Relaxed surfaces of CuCd2AlS4 (I-4)

Miller indices refer to the conventional cell with roughly a = 5.6 Å, c = 10.9 Å. A slab's termination, or an adsorbate's site, needn't be the most stable one. Unless it was free, the lattice is the bulk crystal's, which may come from another functional.

A (102) slab (6 Al, 12 Cd, 6 Cu and 24 S atoms), relaxed in r2SCAN with the first 16 atoms held:
48
Lattice="5.6105 0 0 0 15.684 0 0 0 24.486" pbc="T T F"
S 1.428 5.843 11.11
S 1.622 1.765 11.299
Cd 0 3.735 11.272
Cu 0 7.656 11.272
S 1.183 9.644 11.264
Al 0 11.577 11.272
Cd 0 15.498 11.272
S 1.377 13.372 11.416
S 4.233 11.678 13.07
Al 2.805 1.728 13.232
Cd 2.805 5.649 13.232
Cd 2.805 9.57 13.232
Cu 2.805 13.491 13.232
S 3.989 15.479 13.224
S 4.427 7.6 13.259
S 4.183 3.523 13.376
S 1.446 9.884 7.017
S 1.469 1.682 7.215
S 1.296 13.716 7.195
S 1.657 5.793 7.356
Cd 0.32 3.767 7.809
Cd 0.301 7.902 7.799
Cu 0.507 11.713 7.809
Al 0.383 15.578 7.841
S 4.214 0.041 9.155
Cu 2.648 1.822 9.188
Cd 2.704 9.762 9.16
Cd 2.785 13.523 9.229
S 3.947 3.78 9.309
Al 2.802 5.762 9.289
S 4.447 11.631 9.343
S 4.105 7.589 9.491
S 1.388 1.886 15.011
S 1.481 13.395 15.133
S 1.173 5.599 15.196
Al 5.61 7.559 15.236
Cd 0.011 15.467 15.211
S 1.399 9.35 15.314
Cd 5.505 11.337 15.277
Cu 5.377 3.703 15.376
Cu 3.231 9.544 16.592
Al 3.118 13.371 16.594
Cd 3.188 5.578 16.74
Cd 3.166 1.765 16.757
S 4.394 7.713 17.085
S 3.995 11.52 17.297
S 4.141 15.184 17.293
S 4.493 3.633 17.466

A (110) slab (6 Al, 12 Cd, 6 Cu and 24 S atoms), relaxed in r2SCAN:
48
Lattice="7.9344 0 0 0 10.9579 0 0 0 26.2817" pbc="T T F"
S 5.827 3.772 7.089
S 1.735 9.303 7.055
Cd 7.166 5.484 7.876
Cu 0.645 10.843 7.972
S 3.834 6.94 8.92
S 4.306 1.142 9.05
Al 5.893 2.709 9.027
Al 2.052 8.391 8.98
S 7.89 1.534 9.121
S 0.165 7.019 9.431
Cd 2.294 2.357 9.578
Cd 5.845 8.189 9.576
S 6.026 4.08 10.901
S 2.171 9.568 10.977
Cu 3.893 0.177 11.076
Cd 3.966 5.594 11.065
Cd 0.09 0.012 11.156
Cu 7.846 5.489 11.157
S 1.845 4.173 11.271
S 5.812 9.771 11.465
S 3.752 1.435 13.016
S 7.753 6.921 13.01
Al 1.967 2.83 13.098
Cd 5.93 2.781 13.111
Cd 2.004 8.26 13.171
Al 5.967 8.309 13.183
S 0.181 1.442 13.271
S 4.183 6.914 13.266
S 2.122 4.292 14.817
S 6.089 9.652 15.011
Cu 0.088 0.01 15.124
Cd 7.845 5.491 15.125
Cd 3.968 0.115 15.217
Cu 4.042 5.656 15.205
S 5.763 4.089 15.305
S 1.909 9.559 15.381
Cd 2.09 2.71 16.705
Cd 5.641 7.836 16.704
S 7.77 1.54 16.85
S 3.628 6.621 17.232
S 0.044 7.013 17.161
Al 5.882 2.912 17.302
Al 2.041 8.187 17.255
S 4.101 1.461 17.361
Cu 7.29 5.364 18.31
Cd 0.768 0.005 18.405
S 6.199 3.824 19.226
S 2.107 9.251 19.193

A (112) slab (4 Al, 8 Cd, 4 Cu and 16 S atoms), relaxed in r2SCAN with the first 12 atoms held:
32
Lattice="6.7645 0 0 0 7.9344 0 0 0 27.1891" pbc="T T F"
Cd 4.438 0 12.666
Al 1.056 1.984 12.666
Cu 4.438 3.967 12.666
Cd 1.056 5.951 12.666
S 5.659 2.121 13.337
S 2.235 3.794 13.35
S 2.074 0.173 13.572
S 5.456 5.814 13.617
Cu 2.111 0 15.879
Cd 5.493 1.984 15.879
Cd 2.111 3.967 15.879
Al 5.493 5.951 15.879
S 2.422 4.173 7.828
Cd 0.268 4.061 9.338
Cd 3.31 2.197 9.367
Al 3.217 5.627 9.429
S 4.294 7.736 9.856
Cu 6.459 0.024 10.056
S 1.161 6.243 10.216
S 0.954 1.842 10.425
S 4.665 4.152 10.398
S 3.334 6.087 16.527
S 6.682 7.745 16.629
S 3.121 1.849 16.82
S 6.523 4.153 16.794
Cu 6.251 3.429 18.922
Cd 6.245 0.534 19.043
Cd 3.679 5.811 19.02
Al 3.064 1.965 19.111
S 4.028 0.1 20.05
S 1.015 2.186 19.975
S 4.289 3.66 19.966

A (103) slab (4 Al, 8 Cd, 4 Cu and 16 S atoms), relaxed in r2SCAN with the first 12 atoms held:
32
Lattice="5.6105 0 0 -2.8052 10.0421 0 0 0 26.2447" pbc="T T F"
S 1.377 0.876 11.128
Cd 0 2.989 11.402
S 1.622 4.898 11.809
Cd 0 6.835 12.167
S 1.428 8.934 12.42
Cu 2.805 0.638 12.933
S 3.989 2.589 13.312
Al 2.805 4.484 13.698
S -1.428 6.216 14.189
Cd 2.805 8.33 14.463
S 1.622 0.196 14.87
Cd 0 2.133 15.228
S 1.194 1.95 7.142
S 1.466 5.616 7.811
Al 0.419 3.708 8.054
S 1.652 9.575 8.715
Cd 0.28 7.525 8.762
Cd 2.823 1.447 8.913
S 4.23 3.632 9.39
Cu 2.683 5.362 9.732
S -1.679 7.271 10.288
Al 2.79 9.235 10.602
S 1.365 4.293 15.484
Cu -0.242 6.025 16.175
S 1.191 7.951 16.421
Al -0.016 9.86 16.79
S 4.048 1.677 17.212
Cd 3.124 4.073 17.177
Cd 3.205 7.613 17.91
Cu 0.109 0.766 18.139
S -1.043 5.614 18.281
S -1.088 9.586 18.752
